Relaxed point defects in Na2ZrO3 (C2/c)

Each is one defect in a periodic cell, named by the atoms that it adds and removes. Nearby atoms may have rearranged, and its site needn't be the most stable one. Unless it was free, the lattice is the bulk crystal's, which may come from another functional.

Zr in place of one O atom (Na24O35Zr13, charge +5, atomic moments summing to 0.3 μB), loosely relaxed in r2SCAN:
72
Lattice="-8.4234 -4.8701 -0.0015 -8.4234 4.8701 -0.0015 1.92 0 -10.8897" pbc="T T T"
Na -7.954 -0.655 -10.858
Na -5.271 0.88 -10.86
Na -7.624 2.526 -10.862
Na -5.034 4.001 -10.867
Na -10.734 -2.42 -10.819
Na -2.448 -0.267 -10.806
Na -10.053 2.471 -10.571
O -3.499 -2.238 -9.464
O -5.982 -1.033 -9.471
O -6.189 -3.888 -9.441
O -8.854 -2.204 -9.301
O -11.633 -0.98 -9.255
O -0.425 -0.996 -9.268
O -3.522 0.863 -9.272
O -6.004 2.674 -9.271
O -9.227 0.898 -9.246
Zr -7.188 -2.39 -8.208
Zr -4.214 -0.673 -8.171
Zr -7.012 4.114 -8.171
Zr -9.901 -0.766 -8.073
Na -12.631 0.831 -8.126
Na -7.049 0.85 -8.13
Na -1.438 0.85 -8.073
Zr -4.251 2.494 -8.069
Zr -9.753 2.431 -7.904
O -7.708 -3.98 -7.062
O -10.907 -2.222 -6.954
O -2.556 -1.012 -6.999
O -13.724 -0.931 -6.978
O -8.047 -0.948 -7.008
O -5.007 0.804 -6.996
O -10.58 0.844 -6.892
O -8.038 2.694 -6.944
Na -8.896 -2.416 -5.368
Na -11.803 -0.762 -5.369
Na -6.2 -0.721 -5.389
Na -3.245 0.788 -5.4
Na -6.15 2.446 -5.413
Na -0.548 -0.77 -5.312
Na -14.515 0.634 -5.346
Na -8.816 0.667 -5.327
Na -11.606 2.409 -5.309
O -12.595 0.925 -3.867
O -9.721 2.218 -3.858
O -6.932 -2.701 -3.798
O -10.031 -0.884 -3.826
O -4.496 -0.837 -3.768
O -6.915 0.952 -3.837
O -4.116 2.227 -3.792
O -7.215 4.045 -3.811
O -1.299 0.98 -3.745
Zr -5.14 -2.482 -2.773
Zr -7.99 -4.143 -2.698
Zr -10.81 -2.429 -2.665
Na -13.588 -0.852 -2.724
Na -7.968 -0.837 -2.72
Na -2.365 -0.843 -2.662
Zr -10.745 0.769 -2.722
Zr -5.161 0.855 -2.707
Zr -7.979 2.404 -2.698
O -11.815 2.197 -1.676
O -11.51 -0.856 -1.532
O -9.015 0.969 -1.526
O -3.4 0.974 -1.501
O -6.19 2.207 -1.52
O -8.691 4.023 -1.516
O -8.78 -2.584 -1.303
O -6.075 -1.038 -1.282
O -14.662 1.021 -1.298
Na -12.801 0.295 -0.088
Zr -7.061 -2.417 -0.018
Na -1.536 0.706 -0.016

Zr in place of one O atom (Na24O35Zr13, charge -1, atomic moments summing to 0.7 μB), loosely relaxed in r2SCAN:
72
Lattice="-8.4234 -4.8701 -0.0015 -8.4234 4.8701 -0.0015 1.92 0 -10.8897" pbc="T T T"
Na -7.854 -0.743 -10.859
Na 0.385 0.792 -10.855
Na -5.115 -2.345 -10.848
Na -2.273 -0.752 -10.812
Na -5.257 0.76 -10.818
Na -8.039 2.399 -10.831
Na -10.862 1.175 -10.659
Na -2.176 2.082 -10.587
Zr -5.295 4.118 -10.589
O -11.556 -0.818 -9.531
O -6.216 2.409 -9.424
O -8.801 -2.184 -9.303
O -5.999 -0.942 -9.307
O -0.474 -0.904 -9.306
O -9.12 0.911 -9.27
O -3.487 0.853 -9.301
O -3.188 -2.148 -9.235
Zr -4.333 2.635 -8.286
Zr -9.892 -0.748 -8.173
Zr -6.959 4.117 -8.23
Zr -7.046 -2.312 -8.097
Zr -4.228 -0.678 -8.107
Na -12.651 0.924 -8.08
Na -7.074 0.857 -8.122
Na -1.405 0.872 -8.059
Zr -9.794 2.533 -8.072
O -7.726 -3.96 -7.053
O -10.874 -2.181 -7.048
O -5.291 -2.181 -6.954
O -8.102 -0.916 -6.954
O -10.624 0.854 -6.983
O -5.026 0.862 -6.993
O -13.708 -0.965 -6.853
O -2.463 -0.892 -6.906
O -8.103 2.606 -6.933
Na -6.068 -4.001 -5.499
Na -11.729 -0.713 -5.538
Na -3.223 0.91 -5.524
Na -6.19 2.332 -5.546
Na -8.892 -2.417 -5.401
Na -3.3 -2.381 -5.425
Na -6.142 -0.709 -5.407
Na -0.515 -0.749 -5.369
Na -8.852 0.789 -5.434
O -10.038 -0.831 -3.918
O -12.533 1.003 -3.908
O -6.916 -2.658 -3.778
O -4.434 -0.831 -3.815
O -6.916 0.963 -3.815
O -1.299 0.965 -3.834
O -9.722 2.24 -3.842
O -4.117 2.203 -3.842
O -7.296 4.041 -3.746
Na -13.603 -0.823 -3.352
Zr -10.734 -2.464 -2.743
Zr -5.163 -2.452 -2.694
Na -7.968 -0.835 -2.718
Na -2.357 -0.833 -2.718
Zr -10.749 0.808 -2.735
Zr -5.15 0.787 -2.678
Zr -7.975 2.423 -2.617
Zr -7.962 -4.096 -2.5
O -11.371 -0.827 -1.601
O -11.803 2.217 -1.555
O -9.007 -2.565 -1.548
O -5.891 -0.845 -1.523
O -8.999 0.93 -1.537
O -3.379 0.981 -1.513
O -6.173 2.251 -1.451
O -8.851 3.965 -1.482
O -14.512 0.891 -1.426
Na -13.308 -0.907 -0.936

Zr in place of one Na atom (Na23O36Zr13, charge +3), loosely relaxed in r2SCAN:
72
Lattice="-8.4234 -4.8701 -0.0015 -8.4234 4.8701 -0.0015 1.92 0 -10.8897" pbc="T T T"
Na -10.682 -2.426 -10.87
Na -13.477 -0.758 -10.878
Na -7.845 -0.756 -10.858
O -6.227 -4.037 -9.308
O -3.17 -2.265 -9.299
O -11.576 -0.991 -9.272
O -5.937 -1.017 -9.294
O -0.333 -0.983 -9.342
O -9.075 0.792 -9.298
O -5.922 2.624 -9.298
O -8.744 -2.201 -9.218
O -3.5 0.823 -9.224
Zr -6.999 -2.485 -8.204
Zr -4.146 -0.817 -8.193
Na -6.999 0.83 -8.219
Na -1.378 0.822 -8.161
Zr -9.784 2.439 -8.171
Zr -7.008 4.055 -8.164
Zr -9.852 -0.774 -8.138
Na -12.611 0.823 -8.138
Zr -4.198 2.465 -8.119
O -7.715 -4.051 -7.023
O -10.843 -2.248 -6.991
O -13.641 -0.987 -6.982
O -2.414 -0.983 -7.011
O -10.535 0.814 -7
O -8.034 2.628 -7.029
O -5.285 -2.149 -6.827
O -7.824 -0.917 -6.778
O -5.081 0.655 -6.802
Na -8.942 -2.439 -5.469
Na -0.517 -0.748 -5.487
Na -3.127 0.8 -5.451
Na -11.588 2.391 -5.454
Na -11.761 -0.773 -5.412
Zr -6.129 -0.772 -5.448
Na -14.408 0.714 -5.448
Na -8.871 0.816 -5.445
Na -6.092 2.509 -5.426
O -6.828 -2.379 -4.107
O -4.502 -0.803 -4.084
O -6.845 0.782 -4.115
O -10.011 -0.812 -3.867
O -12.511 0.989 -3.893
O -1.276 0.988 -3.912
O -4.08 2.242 -3.865
O -9.698 2.253 -3.887
O -7.201 4.061 -3.91
Zr -7.978 -4.079 -2.772
Na -2.329 -0.812 -2.766
Zr -7.983 2.476 -2.754
Zr -10.738 -2.402 -2.727
Zr -5.097 -2.449 -2.719
Na -13.553 -0.814 -2.741
Na -7.942 -0.811 -2.669
Zr -10.744 0.79 -2.725
Zr -5.091 0.838 -2.691
O -14.611 1.027 -1.676
O -6.195 2.216 -1.67
O -8.958 -2.645 -1.604
O -11.478 -0.814 -1.556
O -5.813 -0.813 -1.619
O -8.955 1.008 -1.587
O -3.357 0.957 -1.572
O -11.785 2.286 -1.607
O -8.667 4.069 -1.633
Na -7.026 -2.441 -0.02
Na -4.117 -0.805 -0.019
Na -1.458 0.74 -0.032
Na -12.687 0.784 -0.009
Na -7.092 0.794 -0.003
Na -9.837 2.423 -0.009

Zr in place of one Na atom (Na23O36Zr13, charge +2, atomic moments summing to 0.7 μB), loosely relaxed in r2SCAN:
72
Lattice="-8.4234 -4.8701 -0.0015 -8.4234 4.8701 -0.0015 1.92 0 -10.8897" pbc="T T T"
Na -10.693 -2.418 -10.891
Na -7.844 -0.762 -10.861
O -6.235 -4.041 -9.304
O -3.161 -2.256 -9.308
O -8.748 -2.228 -9.268
O -11.577 -0.986 -9.286
O -5.948 -1 -9.294
O -0.332 -0.979 -9.345
O -9.064 0.795 -9.306
O -5.924 2.628 -9.303
O -3.501 0.829 -9.22
Zr -6.999 -2.459 -8.159
Zr -4.155 -0.829 -8.184
Na -6.989 0.843 -8.216
Na -1.38 0.822 -8.169
Zr -9.78 2.434 -8.165
Zr -4.169 2.499 -8.153
Zr -6.999 4.071 -8.177
Zr -9.793 -0.783 -8.124
Na -12.601 0.83 -8.144
O -7.722 -4.05 -7.011
O -10.837 -2.249 -6.992
O -13.637 -0.986 -6.984
O -2.4 -0.974 -7.013
O -10.534 0.826 -7.005
O -8.031 2.633 -7.03
O -5.22 -2.2 -6.881
O -7.944 -0.921 -6.884
O -5.093 0.632 -6.793
Zr -6.114 -0.775 -5.453
Na -0.515 -0.753 -5.479
Na -3.131 0.793 -5.454
Na -11.609 2.401 -5.451
Na -8.939 -2.425 -5.447
Na -11.759 -0.773 -5.418
Na -14.405 0.718 -5.44
Na -8.84 0.799 -5.446
Na -6.101 2.492 -5.446
O -6.825 -2.372 -4.1
O -4.437 -0.836 -4.024
O -6.906 0.881 -4.008
O -10.017 -0.816 -3.869
O -12.516 0.974 -3.89
O -1.277 0.984 -3.909
O -9.709 2.248 -3.884
O -4.086 2.245 -3.878
O -7.195 4.057 -3.909
Na -2.329 -0.818 -2.761
Zr -7.95 2.434 -2.767
Zr -7.986 -4.107 -2.746
Zr -10.751 -2.417 -2.716
Zr -5.094 -2.439 -2.722
Na -13.551 -0.815 -2.733
Na -7.955 -0.826 -2.675
Zr -10.743 0.79 -2.732
Zr -5.117 0.828 -2.733
O -14.616 1.022 -1.668
O -8.963 -2.643 -1.599
O -11.481 -0.817 -1.558
O -5.836 -0.81 -1.617
O -8.957 0.998 -1.581
O -3.359 0.967 -1.574
O -6.176 2.237 -1.622
O -11.787 2.277 -1.595
O -8.669 4.067 -1.626
Na -7.038 -2.442 -0.012
Na -15.391 -0.771 -0.009
Na -4.12 -0.794 -0.029
Na -12.684 0.776 -0.003
Na -7.085 0.795 -0.003
Na -1.475 0.78 0.001
Na -9.832 2.434 -0.019

One Na vacancy (Na63O96Zr32, charge -1), relaxed in r2SCAN:
191
Lattice="9.3112 0 10.8917 -1.92 -9.7403 10.8897 1.92 -9.7403 -10.8897" pbc="T T T"
O 2.132 -8.957 -9.274
O 3.212 -10.713 -6.989
Na 5.104 -10.504 -5.457
Na 2.361 -12.176 -5.445
Na 2.436 -8.963 -5.447
O 1.514 -13.637 -3.901
O 4.346 -12.353 -3.892
O 1.212 -10.568 -3.871
O 6.836 -10.562 -3.878
O 4.313 -8.772 -3.892
O 1.515 -7.5 -3.868
Zr 3.301 -13.813 -2.753
Na 0.489 -15.455 -2.673
Zr 0.485 -12.188 -2.716
Na 3.287 -10.569 -2.729
Zr 6.091 -8.941 -2.728
Zr 3.283 -7.309 -2.725
Na 0.478 -5.694 -2.719
O 2.595 -15.393 -1.615
O 5.069 -13.632 -1.567
O 2.25 -12.372 -1.582
O 5.359 -10.567 -1.575
O 2.249 -8.773 -1.553
O 7.853 -8.771 -1.565
O 5.048 -7.499 -1.575
O 2.551 -5.696 -1.57
Na 4.252 -15.403 0.003
Na 1.364 -13.965 -0.04
Na 4.209 -12.184 -0.007
Na 1.48 -10.529 -0.002
Na 7.098 -10.506 0.003
Na 4.137 -8.972 -0.004
Na 9.795 -8.949 -0.003
Na 1.405 -7.305 -0.004
Na 7.027 -7.304 -0.005
Na 4.29 -5.635 0.002
Na 1.33 -4.083 -0.003
O 3.365 -10.712 1.55
O 0.559 -5.837 1.549
O 3.426 -16.836 1.616
O 0.531 -15.54 1.612
O 3.068 -13.789 1.559
O 0.56 -11.977 1.578
O 6.172 -11.982 1.574
O 8.971 -10.717 1.569
O 0.259 -8.914 1.569
O 5.872 -8.913 1.569
O 3.37 -7.107 1.57
O 8.985 -7.117 1.565
O 6.175 -5.841 1.552
O 3.064 -4.041 1.568
O 0.557 -2.236 1.581
Na 2.316 -18.636 2.669
Zr -0.456 -17.047 2.686
Zr 2.32 -15.435 2.683
Na -0.48 -13.782 2.727
Na 5.129 -13.789 2.727
Zr 2.323 -12.191 2.719
Zr 7.939 -12.173 2.729
Zr -0.475 -10.538 2.726
Zr 5.13 -10.54 2.718
Na 2.329 -8.913 2.722
Na 7.948 -8.911 2.728
Zr -0.476 -7.3 2.721
Zr 5.14 -7.299 2.72
Zr 2.33 -5.662 2.719
Zr 7.963 -5.672 2.719
Na -0.481 -4.04 2.72
Na 5.14 -4.039 2.721
Zr 2.322 -2.422 2.716
Zr 5.14 -17.032 2.754
Zr 10.737 -10.537 2.756
O 1.298 -16.871 3.864
O 4.107 -15.574 3.914
O 1.603 -13.786 3.872
O 7.204 -13.788 3.879
O 4.093 -11.978 3.869
O 9.692 -11.997 3.893
O 1.293 -10.71 3.892
O 6.899 -10.71 3.895
O 4.399 -8.912 3.871
O 10.003 -8.917 3.901
O 1.291 -7.107 3.867
O 6.901 -7.108 3.871
O 4.102 -5.837 3.888
O 9.709 -5.848 3.893
O 1.593 -4.042 3.869
O 7.211 -4.044 3.874
O 4.096 -2.24 3.864
Na 3.24 -17.047 5.439
Na 0.377 -15.382 5.422
Na 5.987 -15.371 5.442
Na 3.319 -13.851 5.439
Na 0.442 -12.173 5.445
Na 6.058 -12.175 5.446
Na 3.182 -10.502 5.437
Na 8.871 -7.315 5.438
Na 0.367 -5.646 5.446
Na 5.996 -5.634 5.443
Na 3.325 -4.103 5.441
Na 6.063 -2.433 5.439
Na 8.936 -13.846 5.46
Na 8.788 -10.51 5.451
Na 0.51 -8.957 5.463
Na 6.123 -8.976 5.452
Na 3.245 -7.292 5.455
Na 8.945 -4.102 5.45
O 5.192 -17.243 7
O 2.096 -15.439 7.013
O 7.717 -15.43 7.006
O -0.405 -13.638 6.997
O 5.212 -13.641 6.998
O 2.409 -12.373 7.014
O 8.023 -12.37 7.026
O -0.717 -10.563 7.015
O 4.91 -10.565 7.016
O 2.41 -8.76 6.997
O 8.016 -8.773 7.004
O -0.411 -7.477 7.025
O 5.217 -7.501 7.022
O 2.114 -5.692 6.991
O 7.72 -5.697 7.021
O 5.22 -3.898 6.995
O 8.026 -2.631 7.021
Zr 6.978 -17.059 8.137
Na 4.171 -15.439 8.157
Zr 1.363 -13.811 8.163
Zr 6.984 -13.82 8.173
Zr -1.436 -12.158 8.17
Zr 4.177 -12.18 8.164
Na 1.367 -10.568 8.151
Na 6.979 -10.57 8.174
Zr -1.432 -8.915 8.203
Zr 4.156 -8.937 8.172
Zr 9.788 -8.947 8.17
Zr 1.343 -7.303 8.205
Zr 6.978 -7.31 8.173
Na 4.17 -5.698 8.161
Zr 6.989 -4.069 8.172
Zr 4.18 -2.437 8.161
Na 6.99 -0.822 8.167
O 8.693 -17.255 9.273
O 6.245 -15.44 9.31
O 8.759 -13.652 9.335
O 3.136 -13.641 9.333
O 0.329 -12.372 9.31
O 5.941 -12.372 9.317
O 3.439 -10.57 9.313
O 9.055 -10.569 9.323
O 0.357 -8.812 9.274
O 5.944 -8.769 9.34
O 3.134 -7.493 9.327
O 8.75 -7.502 9.32
O 6.245 -5.695 9.321
O 8.754 -3.895 9.341
O 5.946 -2.627 9.317
Na 8.064 -15.47 10.857
Na 5.039 -13.852 10.879
Na 2.281 -12.155 10.877
Na 7.916 -12.202 10.903
Na 5.16 -10.504 10.889
Na -0.477 -10.385 10.93
Na 7.838 -8.98 10.887
Na 2.133 -8.89 10.922
Na 5.089 -7.306 10.896
Na 7.974 -5.632 10.894
Na 5.019 -4.101 10.889
Na 7.914 -2.419 10.897
O 1.439 -10.7 12.444
O 7.064 -10.711 12.444
O 6.758 -13.783 12.464
O 4.258 -11.979 12.461
O 3.953 -8.91 12.469
O 7.07 -7.109 12.465
O 4.265 -5.839 12.456
O 6.759 -4.042 12.465
Zr 6.022 -12.17 13.612
Zr 3.215 -10.53 13.605
Na 6.027 -8.912 13.618
Zr 6.027 -5.669 13.619
O 7.79 -11.977 14.765
O 4.987 -10.709 14.779
O 2.481 -8.921 14.773
O 8.101 -8.91 14.765
O 5.006 -7.107 14.78
O 7.805 -5.837 14.782
Na 6.876 -10.5 16.342
Na 4.212 -8.981 16.34
Na 6.954 -7.3 16.34
O 6.091 -8.776 17.867
O 7.132 -10.56 20.221
